Relaxed point defects in SnPt3 (Pm-3m)

Each is one defect in a periodic cell, named by the atoms that it adds and removes. Nearby atoms may have rearranged, and its site needn't be the most stable one. Unless it was free, the lattice is the bulk crystal's, which may come from another functional.

One Pt vacancy (Pt35Sn12), relaxed in LDA:
47
Lattice="3.9797 7.9594 3.9797 3.9797 3.9797 -7.9594 -7.9594 3.9797 3.9797" pbc="T T T"
Sn 3.992 4.069 -7.864
Pt 5.97 7.965 -5.965
Sn 3.967 7.87 -4.075
Pt -1.957 5.973 -3.965
Pt 1.993 5.959 -3.989
Sn 0 7.959 -3.98
Pt 5.97 9.949 -3.98
Pt 0.009 1.982 -1.982
Pt 1.99 3.98 -1.99
Pt -3.979 5.982 -1.991
Pt 3.97 5.977 -1.998
Pt 1.937 7.935 -2.006
Pt -1.989 7.959 -1.991
Pt 3.951 9.87 -2.045
Pt -0.031 9.959 -1.974
Pt 1.99 11.939 -1.99
Pt 5.969 11.933 -1.994
Pt 0 5.89 -1.924
Sn -3.988 8.046 -0.096
Pt -1.939 1.991 0.026
Sn -3.984 3.986 -0.002
Pt -1.99 5.97 0
Pt 2.017 5.967 0.021
Sn 0.004 7.953 0.002
Sn 3.98 7.959 0
Pt -2.041 9.948 -0.026
Pt 2.002 9.936 -0.005
Pt 5.942 9.952 -0.021
Sn 0.01 11.945 0.001
Sn 3.973 11.925 -0.006
Sn 0.009 3.893 0.096
Pt -3.979 6.049 1.924
Pt -3.948 1.98 1.974
Pt -5.917 4.004 2.006
Pt -1.991 3.98 1.991
Pt -0.001 5.957 1.991
Pt -1.979 7.975 1.97
Pt 1.981 7.968 2.017
Pt 0 9.949 1.99
Pt -1.981 11.93 1.962
Pt 1.979 11.924 2.009
Pt -5.973 5.98 3.989
Pt -2.023 5.966 3.965
Sn -3.973 7.974 3.985
Sn -0.01 7.954 3.979
Pt -2.002 9.962 3.984
Pt -3.951 10.029 6.025
